Relaxed surfaces of Cs6CdIn6Sn6 (R-3)

Miller indices refer to the conventional cell with roughly a = 16.3 Å, c = 10.3 Å. A slab's termination, or an adsorbate's site, needn't be the most stable one. Unless it was free, the lattice is the bulk crystal's, which may come from another functional.

A (11-20) slab (2 Cd, 12 Cs, 12 In and 12 Sn atoms), relaxed in r2SCAN:
38
Lattice="10.0394 0 0 3.5288 9.6866 0 0 0 32.7224" pbc="T T F"
Cs 9.358 9.068 8.508
Sn 13.021 9.174 9.372
Cs 3.837 3.388 9.625
In 10.411 2.364 10.272
Sn 5.902 9.458 10.432
Cs 8.115 5.491 10.747
In 4.247 6.855 11.134
Sn 7.583 1.34 11.225
In 11.135 7.829 11.663
Cd 3.536 9.664 12.268
In 2.47 1.79 12.929
In 9.406 2.816 13.435
Sn 6.004 8.331 13.367
Cs 5.633 4.063 13.689
Sn 7.687 0.211 14.123
In 3.077 7.266 14.226
Cs 9.033 6.462 14.926
Sn 0.595 0.44 15.155
Cs 4.545 0.789 16.339
Cs 2.24 4.055 16.383
Sn 6.189 4.404 17.567
Cs 11.319 8.068 17.796
In 7.236 7.263 18.496
Sn 9.137 4.633 18.6
Cs 1.151 0.78 19.034
In 7.418 2.027 19.287
Sn 4.309 6.199 19.355
In 4.314 3.054 19.794
Cd 6.777 4.866 20.455
In 9.218 6.701 21.06
Sn 9.241 3.504 21.498
In 6.066 7.675 21.588
Cs 12.237 9.039 21.976
Sn 4.411 5.072 22.29
In 6.412 2.479 22.451
Cs 2.947 1.455 23.097
Sn 7.331 5.356 23.35
Cs 10.994 5.461 24.215

A (11-20) slab (2 Cd, 12 Cs, 12 In and 12 Sn atoms), relaxed in r2SCAN with the first 15 atoms held:
38
Lattice="10.0394 0 0 3.5288 9.6866 0 0 0 31.5456" pbc="T T F"
In 2.528 1.709 12.973
Sn 5.899 8.234 13.378
In 9.478 2.834 13.479
Cs 5.62 4.065 13.707
Sn 7.674 0.273 14.085
In 2.958 7.265 14.175
Cs 9.015 6.486 14.929
Sn 0.573 0.38 15.186
Cs 4.558 0.795 16.363
Cs 2.226 4.049 16.359
Sn 6.211 4.463 17.536
Cs 11.338 8.044 17.793
In 7.355 7.265 18.547
Sn 9.149 4.571 18.637
Cs 1.165 0.778 19.016
Cs 11.861 5.769 8.289
Cs 9.326 9.415 8.277
Sn 13.061 9.356 9.295
Cs 4.309 3.072 10.015
In 10.593 2.452 10.321
Sn 5.917 9.412 10.429
Cs 8.002 5.663 10.819
In 4.146 6.902 11.08
Sn 7.704 1.486 11.156
In 11.086 8.008 11.523
Cd 0.014 0.019 12.254
In 7.327 1.981 19.229
Sn 4.399 6.314 19.276
In 4.269 3.141 19.711
Cd 6.782 4.86 20.421
In 9.31 6.613 21.094
Sn 9.171 3.395 21.49
In 6.225 7.756 21.592
Sn 4.424 5.187 22.175
In 6.242 2.419 22.301
Cs 12.183 8.742 22.412
Cs 2.571 1.961 23.218
Sn 7.379 5.265 23.289

A (10-11) slab (2 Cd, 12 Cs, 12 In and 12 Sn atoms), relaxed in r2SCAN:
38
Lattice="10.0394 0 0 -3.2553 9.497 0 0 0 33.1644" pbc="T T F"
Cs 0.82 8.823 8.484
In -2.813 9.049 9.292
Cs 6.172 3.247 9.639
Sn -0.453 2.315 10.598
In 4.218 9.25 10.598
Cs 2.057 5.454 10.939
Sn 2.417 1.366 11.267
In 6.078 6.666 11.314
Sn -0.964 7.733 11.731
Cd 6.77 9.488 12.392
Sn 7.716 1.742 13.095
In 0.651 2.835 13.537
Sn 4.356 8.146 13.587
Cs 4.548 3.905 13.793
In 2.549 0.208 14.228
Sn 7.296 7.186 14.221
Cs 1.3 6.361 15.199
In 9.488 0.441 15.463
Cs 7.937 4.108 16.535
Cs 5.631 0.832 16.629
In 4.08 4.499 17.702
Cs -1.027 8.076 17.966
In 0.98 4.732 18.936
Sn 3.017 7.251 18.943
Cs 9.02 1.035 19.372
In 2.878 2.105 19.628
Sn 5.957 6.291 19.577
Sn 5.852 3.198 20.069
Cd 3.543 4.949 20.772
Sn 1.237 6.704 21.434
Sn 1.112 3.574 21.897
In 4.235 7.771 21.85
Cs -1.783 8.983 22.225
Sn 3.981 2.625 22.567
In 6.095 5.186 22.566
Cs 7.397 1.693 23.526
In 3.087 5.388 23.873
Cs -0.547 5.614 24.68

A (02-21) slab (2 Cd, 12 Cs, 12 In and 12 Sn atoms), relaxed in r2SCAN with the first 10 atoms held:
38
Lattice="11.6712 0 0 -0.2353 11.6689 0 0 0 27.48" pbc="T T F"
Sn 8.908 11.614 12.42
In 2.666 0.046 12.463
Cs -0.119 5.838 12.825
Sn -0.004 1.546 13.383
In 11.444 9.977 13.457
In 5.828 7.411 14.023
Sn 5.84 4.173 14.097
Cs 5.719 11.55 14.655
In 3.17 5.673 15.017
Sn 8.363 5.774 15.06
In 0.014 1.713 8.064
Sn 11.445 10.13 8.21
Cs -0.113 5.9 8.341
In 8.745 11.607 9.11
Sn 2.537 0.06 9.21
Cs 5.559 9.674 10.535
Cs 5.824 1.954 10.622
In 1.432 9.038 10.719
Cd 11.648 0.017 10.755
Sn 1.539 2.555 10.847
Sn 9.897 9.104 10.783
In 10.002 2.62 10.862
Cs 7.855 5.869 11.244
Cs 3.603 5.775 11.318
Cs 9.416 11.52 16.236
Cs 1.997 11.613 16.162
In 7.505 3.099 16.618
Sn 4.297 3.164 16.633
Cd 5.859 5.702 16.725
Sn 7.375 8.284 16.697
In 4.169 8.35 16.761
Cs 0.011 3.766 16.858
Cs 0.042 7.714 16.945
Sn 3.299 5.66 18.27
In 8.526 5.781 18.37
Cs 5.714 11.488 19.139
Sn 5.826 7.258 19.27
In 5.822 4.006 19.416

A (10-10) slab (3 Cd, 18 Cs, 18 In and 18 Sn atoms), relaxed in r2SCAN with the first 22 atoms held:
57
Lattice="10.3093 0 0 0 16.3384 0 0 0 30.4074" pbc="T T F"
Cs 5.743 1.43 12.784
Cs 2.307 4.087 12.906
Sn 6.319 5.259 13.204
In 9.344 6.27 13.32
Cd 6.873 8.169 13.612
In 4.402 10.068 13.905
Sn 7.426 11.079 14.021
Cs 1.13 12.252 14.318
Cs 8.003 14.908 14.44
Cs 9.18 2.653 15.146
In 4.402 6.967 15.111
In 9.344 8.865 15.403
Sn 3.99 15.237 15.605
Sn 7.426 6.361 15.928
Sn 2.883 1.809 16.013
Sn 6.319 9.27 16.336
In 0.966 15.642 16.538
In 5.907 1.203 16.831
Cs 1.13 5.517 16.795
Cs 2.307 9.599 17.501
Cs 9.18 12.256 17.623
Sn 2.883 13.429 17.92
Sn 0.291 13.889 8.181
Cd 0.264 0.321 8.34
Cs 7.105 12.626 8.464
In 3.161 14.021 8.508
Cs 5.469 4.177 9.239
Sn 1.543 2.663 9.563
Cs 0.548 6.303 9.7
In 2.8 0.074 10.032
In 8.979 2.298 10.032
Cs 2.339 10.503 10.226
In 8.627 15.494 10.621
Sn 7.385 7.115 10.859
Sn 0.982 14.148 11.056
Sn 6.29 9.944 11.302
In 4.382 7.41 11.775
Sn 0.594 0.839 11.977
In 9.365 9.36 12.088
Cs 4.886 13.539 12.131
In 5.882 14.428 18.075
Cd 3.43 0.027 18.343
In 0.957 1.939 18.573
Sn 3.962 2.962 18.653
Cs 7.492 4.24 19.065
Sn 9.201 7.829 19.131
In 6.208 8.129 19.202
In 0.975 15.156 19.85
In 5.893 0.801 20.143
Sn 3.973 14.707 20.722
Cs 2.837 5.923 20.803
Sn 8.085 9.858 20.817
In 0.564 9.417 21.002
Cs 4.208 11.026 20.993
Sn 2.896 1.244 21.056
Cs 7.839 13.734 21.407
Cs 9.479 1.484 21.908
